Relaxed crystal structures

Mo3N4 (P63mc), relaxed in r2SCAN:
{"group": "P6_3mc", "cell": {"a": 2.87, "c": 21.373}, "sites": [["Mo", "2b", "1/3", "2/3", 0.117], ["Mo", "2b", "1/3", "2/3", 0.2513], ["Mo", "2b", "1/3", "2/3", 0.3856], ["N", "2a", 0, 0, 0.0646], ["N", "2a", 0, 0, 0.184], ["N", "2b", "1/3", "2/3", 0.8185], ["N", "2b", "1/3", "2/3", 0.9379]]}

Mo4N5 (P63mc), relaxed in r2SCAN:
{"group": "P6_3mc", "cell": {"a": 2.872, "c": 24.761}, "sites": [["Mo", "2a", 0, 0, 0.0786], ["Mo", "2a", 0, 0, 0.1925], ["Mo", "2a", 0, 0, 0.3064], ["Mo", "2a", 0, 0, 0.4203], ["N", "2b", "1/3", "2/3", 0.0272], ["N", "2b", "1/3", "2/3", 0.1336], ["N", "2b", "1/3", "2/3", 0.7526], ["N", "2b", "1/3", "2/3", 0.8637], ["N", "2b", "1/3", "2/3", 0.9716]]}

Mo6N7 (P63mc), relaxed in r2SCAN:
{"group": "P6_3mc", "cell": {"a": 2.864, "c": 36.123}, "sites": [["Mo", "2b", "1/3", "2/3", 0.0542], ["Mo", "2b", "1/3", "2/3", 0.1327], ["Mo", "2b", "1/3", "2/3", 0.2111], ["Mo", "2b", "1/3", "2/3", 0.2893], ["Mo", "2b", "1/3", "2/3", 0.3678], ["Mo", "2b", "1/3", "2/3", 0.4461], ["N", "2a", 0, 0, 0.019], ["N", "2a", 0, 0, 0.0918], ["N", "2b", "1/3", "2/3", 0.6734], ["N", "2b", "1/3", "2/3", 0.7491], ["N", "2a", 0, 0, 0.3309], ["N", "2a", 0, 0, 0.4069], ["N", "2a", 0, 0, 0.4813]]}

V2Mo4N7 (P63mc), relaxed in r2SCAN:
{"group": "P6_3mc", "cell": {"a": 2.821, "c": 35.413}, "sites": [["Mo", "2b", "1/3", "2/3", 0.0554], ["Mo", "2b", "1/3", "2/3", 0.1367], ["V", "2b", "1/3", "2/3", 0.2136], ["Mo", "2b", "1/3", "2/3", 0.2908], ["V", "2b", "1/3", "2/3", 0.3676], ["Mo", "2b", "1/3", "2/3", 0.4446], ["N", "2a", 0, 0, 0.0191], ["N", "2a", 0, 0, 0.0936], ["N", "2b", "1/3", "2/3", 0.6773], ["N", "2b", "1/3", "2/3", 0.7495], ["N", "2a", 0, 0, 0.3324], ["N", "2a", 0, 0, 0.4051], ["N", "2a", 0, 0, 0.4808]]}

V3MoN5 (P63mc), relaxed in r2SCAN:
{"group": "P6_3mc", "cell": {"a": 2.785, "c": 23.586}, "sites": [["Mo", "2b", "1/3", "2/3", 0.0843], ["V", "2b", "1/3", "2/3", 0.2001], ["V", "2b", "1/3", "2/3", 0.3112], ["V", "2b", "1/3", "2/3", 0.4219], ["N", "2a", 0, 0, 0.0291], ["N", "2a", 0, 0, 0.1441], ["N", "2a", 0, 0, 0.2549], ["N", "2a", 0, 0, 0.3657], ["N", "2a", 0, 0, 0.4721]]}

CrV2MoN5 (P63mc), relaxed in r2SCAN:
{"group": "P6_3mc", "cell": {"a": 2.784, "c": 23.455}, "sites": [["Mo", "2b", "1/3", "2/3", 0.0843], ["V", "2b", "1/3", "2/3", 0.2007], ["V", "2b", "1/3", "2/3", 0.3123], ["Cr", "2b", "1/3", "2/3", 0.423], ["N", "2a", 0, 0, 0.0289], ["N", "2a", 0, 0, 0.1445], ["N", "2a", 0, 0, 0.2556], ["N", "2a", 0, 0, 0.3662], ["N", "2a", 0, 0, 0.4715]]}

V4Mo2N7 (P63mc), relaxed in r2SCAN:
{"group": "P6_3mc", "cell": {"a": 2.805, "c": 34.443}, "sites": [["Mo", "2a", 0, 0, 0.0573], ["V", "2a", 0, 0, 0.1365], ["V", "2a", 0, 0, 0.2118], ["V", "2a", 0, 0, 0.2878], ["V", "2a", 0, 0, 0.3636], ["Mo", "2a", 0, 0, 0.4426], ["N", "2b", "1/3", "2/3", 0.0198], ["N", "2b", "1/3", "2/3", 0.097], ["N", "2b", "1/3", "2/3", 0.6747], ["N", "2b", "1/3", "2/3", 0.7502], ["N", "2b", "1/3", "2/3", 0.8262], ["N", "2b", "1/3", "2/3", 0.9018], ["N", "2b", "1/3", "2/3", 0.98]]}

V2Mo4N7 (P63/mcm), relaxed in r2SCAN:
{"group": "P6_3/mcm", "cell": {"a": 4.877, "c": 37.519}, "sites": [["Mo", "4d", "1/3", "2/3", 0], ["Mo", "12k", 0.6723, 0, 0.074], ["Mo", "8h", "1/3", "2/3", 0.1479], ["V", "12k", 0.3357, 0, 0.2149], ["N", "12k", 0.34, 0, 0.0393], ["N", "12k", 0.3385, 0, 0.1086], ["N", "12k", 0.6688, 0, 0.1833], ["N", "6g", 0.6652, 0, 0.25]]}

V2Mo4N7 (P63/mcm), relaxed in r2SCAN:
{"group": "P6_3/mcm", "cell": {"a": 4.831, "c": 38.196}, "sites": [["Mo", "4d", "1/3", "2/3", 0], ["Mo", "4e", 0, 0, 0.0728], ["Mo", "8h", "1/3", "2/3", 0.073], ["Mo", "8h", "1/3", "2/3", 0.1466], ["V", "4e", 0, 0, 0.2143], ["V", "8h", "1/3", "2/3", 0.2158], ["N", "12k", 0.3329, 0, 0.0381], ["N", "12k", 0.333, 0, 0.1075], ["N", "12k", 0.6618, 0, 0.1833], ["N", "6g", 0.6684, 0, 0.25]]}
